Relaxed surfaces of Ag5Hf12Re5Os4 (P4/m)

Miller indices refer to the conventional cell with roughly a = 11.8 Å, c = 3.3 Å. A slab's termination, or an adsorbate's site, needn't be the most stable one. Unless it was free, the lattice is the bulk crystal's, which may come from another functional.

A (100) slab (5 Ag, 12 Hf, 4 Os and 5 Re atoms), relaxed in RPBE with the first 13 atoms held:
26
Lattice="3.306 0 0 0 12.0626 0 0 0 26.5605" pbc="T T F"
Ag 1.653 8.962 6.183
Ag 0 11.566 6.758
Ag 1.653 2.077 7.057
Hf 0 4.709 7.736
Re 1.653 6.806 8.198
Hf 0 9.002 8.611
Ag 1.653 11.557 9.089
Hf 0 1.977 9.612
Os 1.653 4.164 9.985
Hf 0 6.451 10.459
Os 1.653 8.784 10.87
Hf 0 11.105 11.436
Re 1.653 1.411 11.822
Hf 0 3.725 12.304
Re 1.653 6.038 12.703
Hf 0 8.329 13.145
Re 1.653 10.662 13.679
Hf 0 0.958 14.079
Os 1.653 3.265 14.593
Hf 0 5.607 14.92
Os 1.653 7.926 15.484
Hf 0 10.105 15.833
Ag 1.653 0.508 16.505
Hf 0 3.042 16.837
Re 1.653 5.216 17.16
Hf 0 7.256 17.657

A (100) slab with CO added as an adsorbate (10 Ag, 1 C, 24 Hf, 1 O, 8 Os and 10 Re atoms), relaxed in RPBE with the first 26 atoms held:
54
Lattice="6.6121 0 0 0 12.0626 0 0 0 26.5605" pbc="T T F"
Ag 1.653 8.962 6.183
Ag 4.959 8.962 6.183
Ag 0 11.566 6.758
Ag 3.306 11.566 6.758
Ag 1.653 2.077 7.057
Ag 4.959 2.077 7.057
Hf 0 4.709 7.736
Hf 3.306 4.709 7.736
Re 1.653 6.806 8.198
Re 4.959 6.806 8.198
Hf 0 9.002 8.611
Hf 3.306 9.002 8.611
Ag 1.653 11.557 9.089
Ag 4.959 11.557 9.089
Hf 0 1.977 9.612
Hf 3.306 1.977 9.612
Os 1.653 4.164 9.985
Os 4.959 4.164 9.985
Hf 0 6.451 10.459
Hf 3.306 6.451 10.459
Os 1.653 8.784 10.87
Os 4.959 8.784 10.87
Hf 0 11.105 11.436
Hf 3.306 11.105 11.436
Re 1.653 1.411 11.822
Re 4.959 1.411 11.822
Hf 0 3.726 12.307
Hf 3.306 3.727 12.306
Re 1.653 6.037 12.698
Re 4.959 6.031 12.69
Hf 0.007 8.339 13.141
Hf 3.299 8.339 13.142
Re 1.653 10.671 13.666
Re 4.959 10.651 13.696
Hf 3.311 0.941 14.082
Hf 6.607 0.942 14.082
Os 1.656 3.259 14.583
Os 4.957 3.277 14.574
Hf 0.017 5.606 14.925
Hf 3.289 5.607 14.925
Os 4.961 7.83 15.363
Os 1.651 7.921 15.463
Hf 3.332 10.106 15.913
Hf 6.587 10.107 15.914
Ag 1.653 0.5 16.479
Ag 4.961 0.542 16.529
Hf 0.004 3.039 16.829
Hf 3.304 3.037 16.829
Re 4.958 5.178 17.121
Re 1.656 5.181 17.207
C 4.96 9.127 17.227
Hf 3.357 7.371 17.648
Hf 6.56 7.369 17.648
O 4.959 8.448 18.573

A (100) slab with CO added as an adsorbate (10 Ag, 1 C, 24 Hf, 1 O, 8 Os and 10 Re atoms), relaxed in RPBE with the first 26 atoms held:
54
Lattice="6.6121 0 0 0 12.0626 0 0 0 26.5605" pbc="T T F"
Ag 1.653 8.962 6.183
Ag 4.959 8.962 6.183
Ag 0 11.566 6.758
Ag 3.306 11.566 6.758
Ag 1.653 2.077 7.057
Ag 4.959 2.077 7.057
Hf 0 4.709 7.736
Hf 3.306 4.709 7.736
Re 1.653 6.806 8.198
Re 4.959 6.806 8.198
Hf 0 9.002 8.611
Hf 3.306 9.002 8.611
Ag 1.653 11.557 9.089
Ag 4.959 11.557 9.089
Hf 0 1.977 9.612
Hf 3.306 1.977 9.612
Os 1.653 4.164 9.985
Os 4.959 4.164 9.985
Hf 0 6.451 10.459
Hf 3.306 6.451 10.459
Os 1.653 8.784 10.87
Os 4.959 8.784 10.87
Hf 0 11.105 11.436
Hf 3.306 11.105 11.436
Re 1.653 1.411 11.822
Re 4.959 1.411 11.822
Hf 3.308 3.721 12.307
Hf 6.609 3.724 12.311
Re 1.652 6.042 12.705
Re 4.961 6.038 12.704
Hf 3.312 8.326 13.144
Hf 6.606 8.328 13.144
Re 1.653 10.662 13.677
Re 4.962 10.658 13.679
Hf 0 0.957 14.077
Hf 3.302 0.954 14.076
Os 1.648 3.248 14.589
Os 4.955 3.29 14.638
Hf 0.018 5.607 14.929
Hf 3.284 5.595 14.911
Os 1.664 7.933 15.474
Os 4.966 7.906 15.507
Hf 0.004 10.11 15.832
Hf 3.313 10.114 15.825
Ag 1.643 0.483 16.495
Ag 4.962 0.486 16.498
Hf 0.001 3.005 16.862
Hf 3.275 2.979 16.857
Re 1.666 5.189 17.093
Re 4.943 5.178 17.276
Hf 3.245 7.282 17.627
Hf 0.085 7.295 17.695
C 5.163 6.002 18.956
O 5.565 6.854 19.78
